Relaxed structures: amorphous Fe76P12Si12

A learned potential made each cell by melting and quenching, and DFT then relaxed it at 0 K.

A cell of the glass, with its volume free (Fe76P12Si12), relaxed in r2SCAN:
100
Lattice="10.5556 0 0 0 10.5556 0 0 0 10.5556" pbc="T T T"
Fe 3.298 3.075 0.009
Fe 1.011 1.847 0.084
Fe 3.515 7.716 0.139
P 9.293 1.675 0.168
Fe 0.623 8.017 0.348
P 7.681 8.982 0.299
Fe 5.559 4.198 0.594
P 1.139 10.222 0.709
Fe 5.375 1.45 0.75
P 1.213 4.045 0.849
Fe 5.841 6.814 0.785
Si 7.891 4.926 0.98
Fe 10.198 5.855 1.135
Fe 7.807 0.582 1.446
Fe 3.512 5.206 1.382
Si 4.221 9.671 1.556
Fe 9.715 3.261 1.712
Fe 9.46 8.922 1.864
Fe 2.966 1.031 2.036
Fe 6.931 2.939 2.007
Si 1.85 6.809 1.969
Fe 8.062 6.998 2.016
Fe 6.426 9.252 2.125
Fe 10.344 0.79 2.392
Si 4.473 3.092 2.497
Fe 1.743 9.112 2.515
Fe 4.042 7.575 2.7
Fe 2.021 3.022 2.768
Fe 5.901 5.1 2.961
Fe 0.738 4.952 3.104
Fe 5.775 0.82 3.172
P 6.233 7.334 3.156
Si 10.031 6.882 3.3
Fe 8.462 4.559 3.407
Fe 8.332 1.902 3.486
Si 8.107 10.014 3.635
Fe 3.19 5.423 3.716
Fe 3.825 9.901 3.81
Fe 10.347 9.123 4.093
Fe 1.446 0.867 4.287
Fe 10.49 2.948 4.276
Fe 3.794 1.782 4.378
Fe 6.302 2.978 4.359
Fe 8.057 7.093 4.605
Fe 1.523 6.923 4.652
Fe 6.207 8.971 4.73
P 2.033 9.126 4.762
Fe 5.169 6.521 4.896
Fe 9.593 0.726 5.01
Fe 4.317 4.093 5.281
Fe 9.843 5.35 5.265
Fe 7.146 0.757 5.476
Fe 1.621 4.291 5.51
Fe 7.13 5.12 5.47
P 4.913 10.53 5.599
Fe 8.532 2.833 5.845
Si 10.228 7.549 5.948
Fe 8.473 9.105 5.97
P 3.165 6.083 6.086
Fe 2.713 0.175 6.296
P 2.723 2.503 6.282
Fe 4.373 8.264 6.376
Si 0.353 10.04 6.351
P 6.065 3.541 6.633
P 6.676 7.584 6.602
Fe 0.549 1.87 6.66
Fe 4.814 1.77 6.794
Fe 1.89 8.364 6.9
Si 10.162 4.078 7.138
Fe 5.421 5.666 7.327
Fe 1.031 5.993 7.358
Fe 6.259 9.963 7.42
Fe 8.976 0.274 7.495
Fe 8.682 6.49 7.454
Fe 7.125 1.858 7.745
Fe 7.854 4.202 7.781
Fe 3.288 4.358 7.811
Fe 3.247 6.96 8.226
Fe 10.269 8.531 8.153
Fe 3.867 9.697 8.227
Fe 1.045 0.286 8.524
Fe 2.954 1.77 8.463
Fe 9.533 2.267 8.567
Fe 7.811 8.624 8.568
Fe 1.245 3.473 8.751
Fe 5.519 7.666 8.786
Fe 5.365 3.417 8.88
Si 5.186 1.025 8.992
Si 1.967 8.72 9.217
P 0.004 6.6 9.273
Fe 6.903 5.565 9.418
Fe 7.508 0.453 9.55
Fe 9.485 4.625 9.55
Si 4.399 5.549 9.673
Fe 1.945 5.679 9.96
Fe 7.535 2.981 10.109
Fe 9.702 10.076 10.053
Fe 8.649 7.061 10.23
Fe 5.582 9.585 10.214
Fe 3.202 0.194 10.294

A cell of the glass, with its volume free (Fe76P12Si12), relaxed in r2SCAN:
100
Lattice="10.5839 0 0 0 10.5839 0 0 0 10.5839" pbc="T T T"
Fe 2.26 3.57 0.069
P 4.574 3.218 0.164
Fe 5.511 9.128 0.409
Fe 6.775 2.605 0.491
Fe 10.416 3.067 0.526
P 10 7.728 0.45
Fe 7.777 6.864 0.664
Fe 0.529 5.407 0.829
Fe 10.429 0.682 0.897
Fe 4.627 0.943 0.854
Fe 8.403 4.452 1.017
Fe 6.862 0.122 1.396
Fe 2.006 7.34 1.391
Fe 3.398 9.396 1.513
Fe 2.001 1.245 1.555
Fe 5.946 4.695 1.575
Fe 8.938 9.508 1.648
Fe 3.214 5.247 1.664
Fe 5.046 7.127 1.68
Fe 0.798 9.28 1.69
Fe 8.497 1.723 2.023
Fe 9.824 6.733 2.443
Si 7.027 8.301 2.393
Fe 4.058 3.034 2.48
Fe 1.575 3.657 2.464
P 3.791 0.811 2.912
Si 0.057 2.019 2.902
P 7.516 3.538 2.989
Fe 9.791 4.27 2.972
Fe 7.488 5.942 3.21
Fe 5.225 9.705 3.154
Fe 6.115 1.677 3.255
Si 4.609 5.599 3.415
Fe 3.388 7.644 3.452
Fe 1.591 5.748 3.575
Fe 10.206 10.447 3.616
P 0.791 8.012 3.664
Fe 2.345 9.798 3.748
Fe 7.66 10.24 3.718
Fe 2.017 1.641 4.125
Fe 8.783 8.157 4.13
Fe 8.797 1.829 4.448
Fe 5.866 7.486 4.362
Fe 3.003 3.974 4.479
Fe 5.799 3.998 4.488
Fe 10.145 6.024 4.855
Fe 4.258 1.783 4.994
Fe 0.294 3.464 5.073
Fe 8.261 4.147 5.076
Si 6.068 0.248 5.361
Fe 4.29 9.157 5.399
Si 7.802 6.375 5.529
Fe 3.863 6.099 5.564
Fe 1.941 7.849 5.664
Si 9.177 10.062 5.769
Fe 0.333 1.104 5.939
Si 2.477 10.563 5.948
Fe 7.094 8.811 6.03
Fe 6.488 2.443 6.202
Si 4.349 3.731 6.432
Fe 1.684 4.922 6.36
Fe 9.417 7.725 6.459
Fe 2.367 2.442 6.571
Si 9.043 2.561 6.666
P 5.131 7.589 6.806
Fe 9.577 5.043 7.145
Si 7.217 4.479 7.165
Fe 4.562 0.74 7.274
P 0.712 6.854 7.279
Fe 7.388 0.569 7.371
Fe 0.484 9.279 7.368
Fe 3.116 8.907 7.645
Fe 5.213 5.506 7.772
Fe 7.27 6.92 7.787
Fe 3.008 6.469 7.867
Si 8.461 9.161 7.977
Fe 1.844 0.553 8.073
Fe 0.44 2.991 8.07
Fe 9.719 0.792 8.198
Fe 3.152 4.02 8.446
Fe 5.813 8.984 8.378
Fe 5.641 3.053 8.519
Fe 8.114 2.777 8.846
Fe 0.903 5.228 8.84
Fe 9.503 7.103 8.882
Fe 3.454 1.787 9.313
P 4.121 10.143 9.352
Fe 6.125 0.748 9.477
P 9.489 4.553 9.546
Fe 7.2 5.111 9.539
Fe 1.245 7.687 9.517
P 6.008 7.171 9.787
Fe 10.12 9.622 9.776
P 1.169 1.607 9.906
Fe 3.748 7.862 9.926
Fe 4.666 5.335 10.076
P 2.545 5.907 10.144
Fe 7.757 9.023 10.169
Fe 1.948 9.944 10.173
Si 8.403 0.832 10.294

A cell of the glass, with its volume free (Fe76P12Si12), relaxed in r2SCAN:
100
Lattice="10.5846 0 0 0 10.5846 0 0 0 10.5846" pbc="T T T"
Fe 10.076 3.405 0.135
Fe 7.517 3.464 0.087
Fe 8.708 8.519 0.117
Fe 1.936 7.057 0.441
Fe 5.532 5.852 0.628
Fe 3.377 4.711 0.686
Fe 6.578 1.157 0.787
P 3.991 7.647 0.854
Si 5.306 3.312 1.058
Fe 0.639 1.216 1.249
Fe 3.517 1.422 1.38
P 0.219 8.057 1.372
Fe 2.271 9.434 1.393
Fe 4.782 9.84 1.428
Fe 0.796 5.349 1.769
Si 8.819 2.058 1.859
P 7.163 9.166 1.928
P 2.189 3.188 2.011
Fe 8.715 4.538 2.013
Si 7.374 6.52 1.986
Fe 9.486 9.988 2.02
Fe 5.511 7.668 2.457
Fe 0.089 3.144 2.739
Fe 3.43 6.231 2.718
Fe 9.509 6.929 2.726
Si 5.373 1.161 2.811
Fe 6.803 2.976 2.834
Fe 5.619 5.009 2.899
Fe 7.618 0.513 3.145
P 1.216 10.316 3.156
Fe 4.107 3.065 3.437
Fe 3.523 0.018 3.568
Si 3.634 8.305 3.842
Fe 1.966 1.864 3.915
Fe 2.016 4.613 3.908
Fe 1.189 7.068 3.893
Fe 5.795 9.595 3.903
Fe 10.133 1.035 3.972
Fe 10.155 4.974 4.034
Fe 7.779 8.101 4.044
Fe 7.75 5.443 4.15
Fe 10.176 8.975 4.264
Fe 8.529 2.803 4.398
P 4.194 5.023 4.741
Fe 5.516 6.942 4.783
Fe 5.742 1.249 5.158
Si 9.485 6.768 5.243
Fe 0.473 3.21 5.267
Fe 2.023 9.671 5.32
Fe 6.231 4.02 5.39
Fe 8.087 0.103 5.453
P 3.519 1.171 5.508
Fe 2.934 6.719 5.597
Fe 4.377 9.42 5.831
Fe 2.905 3.562 6.02
Si 6.618 8.748 6.034
P 10.399 10.286 6.143
Fe 0.902 5.49 6.172
Fe 8.973 4.37 6.319
Fe 0.68 7.978 6.404
Fe 1.434 1.312 6.5
Fe 9.699 1.812 6.502
Fe 7.287 6.468 6.464
Fe 8.887 8.609 6.479
Si 7.391 2.224 6.637
Fe 4.815 5.487 6.998
Fe 6.279 0.098 7.342
Fe 4.948 2.676 7.262
Si 2.943 8.3 7.371
Fe 9.555 6.359 7.649
Fe 3.51 0.214 7.687
Fe 0.542 3.711 7.899
Fe 7.046 4.312 7.855
Fe 8.772 0.102 8.021
Fe 5.201 8.481 8.022
P 2.517 2.34 8.123
Fe 1.271 9.825 8.055
Fe 3.034 4.504 8.369
Fe 1.442 6.719 8.37
Fe 7.637 8.24 8.43
Fe 8.846 2.552 8.569
Si 10.05 8.361 8.637
Si 6.17 6.405 8.763
Fe 0.363 1.411 9.02
Fe 6.563 1.898 8.999
P 9.088 4.671 8.982
Fe 3.833 6.57 9.28
Fe 5.314 4.284 9.396
P 7.136 10.177 9.56
Fe 4.175 2.254 9.732
Fe 3.097 8.888 9.678
Fe 4.891 10.531 9.66
P 1.439 5.109 9.964
Si 2.4 0.481 10.064
Fe 1.87 2.895 10.32
Fe 7.838 5.963 10.347
Fe 10.159 6.463 10.318
Fe 0.344 9.763 10.328
Fe 8.913 0.879 10.419
Fe 6.086 8.215 10.463

A cell of the glass, with its volume free (Fe76P12Si12), relaxed in r2SCAN:
100
Lattice="10.577 0 0 0 10.577 0 0 0 10.577" pbc="T T T"
Fe 5.615 6.098 0
Fe 3.45 2.117 0.133
Fe 9.783 6.268 0.12
Fe 9.648 2.961 0.28
P 0.336 8.509 0.299
Fe 1.699 0.016 0.723
Fe 5.686 1.325 0.829
Si 7.395 3.045 0.95
Fe 8.499 8.617 1.011
P 2.877 4.227 1.054
Si 6.068 9.471 1.329
Fe 5.377 4.187 1.38
Fe 7.984 0.761 1.487
Fe 7.674 6.281 1.457
Fe 2.403 8.454 1.456
Fe 3.571 6.183 1.712
Si 10.299 1.326 1.812
Fe 1.743 2.456 1.882
Fe 0.817 4.825 1.94
Fe 10.405 9.668 2.142
Fe 3.776 0.223 2.216
P 5.622 6.335 2.308
Fe 0.365 7.264 2.334
Si 4.238 2.513 2.499
P 9.337 5.508 2.736
Fe 6.567 2.399 3.049
Fe 9.229 3.212 2.961
Fe 4.406 8.472 3
Fe 6.824 7.95 3.245
P 8.34 9.568 3.159
Fe 6.19 10.524 3.354
Fe 2.973 4.489 3.514
Si 2.456 6.971 3.549
Fe 2.013 9.522 3.546
Fe 7.046 5.023 3.582
P 1.038 3.279 3.887
Fe 0.594 1.116 4.006
Fe 9.133 7.434 4.037
Fe 8.613 1.105 4.095
Fe 2.9 1.777 4.222
Fe 0.532 5.392 4.38
Fe 4.77 6.174 4.408
Fe 10.239 9.557 4.469
Si 4.039 10.353 4.704
Fe 4.859 3.514 4.761
Fe 7.472 3.054 5.116
Fe 0.974 7.786 5.158
Fe 5.987 1.149 5.28
Fe 8.772 4.997 5.261
Fe 5.732 8.862 5.306
Fe 3.371 8.215 5.398
Fe 9.969 2.859 5.566
Fe 7.361 7.044 5.626
Fe 7.915 9.788 5.582
Fe 2.634 5.939 5.79
Fe 2.256 3.547 5.861
Fe 1.841 10.422 5.915
Si 6.421 4.914 5.984
P 10.065 6.493 6.165
Fe 10.083 0.565 6.268
Fe 3.808 1.488 6.557
P 7.991 1.565 6.712
Si 5.095 7.118 6.709
Fe 9.852 8.655 6.772
Fe 4.317 4.633 7.021
Fe 0.144 4.491 7.125
Si 1.328 1.828 7.21
Fe 5.888 2.745 7.237
P 1.867 8.574 7.19
Fe 6.272 0.003 7.421
Fe 4.126 9.553 7.393
Fe 8.06 3.84 7.532
Fe 7.273 8.323 7.643
P 2.209 4.885 7.948
Fe 8.741 6.289 8.003
Fe 8.635 10.43 8.085
Fe 3.26 6.932 8.164
Fe 6.218 5.726 8.251
Fe 0.663 6.683 8.307
Fe 9.798 2.174 8.363
Fe 3.28 2.869 8.387
Fe 0.569 10.277 8.44
Fe 2.773 0.485 8.768
Si 5.024 1.181 9.012
Fe 5.314 8.178 9.048
P 9.675 4.479 9.137
Fe 9.402 8.421 9.211
Fe 7.492 1.789 9.286
Fe 2.164 8.724 9.433
Fe 5.621 3.499 9.576
Fe 3.713 5.024 9.736
Si 7.471 7.281 9.841
Fe 7.071 9.868 9.842
Si 1.084 1.767 9.914
Fe 1.179 4.13 9.964
Fe 7.658 4.782 10.015
Fe 9.634 0.194 10.33
P 3.771 7.475 10.468
Fe 4.189 9.924 10.478
Fe 1.651 6.425 10.563
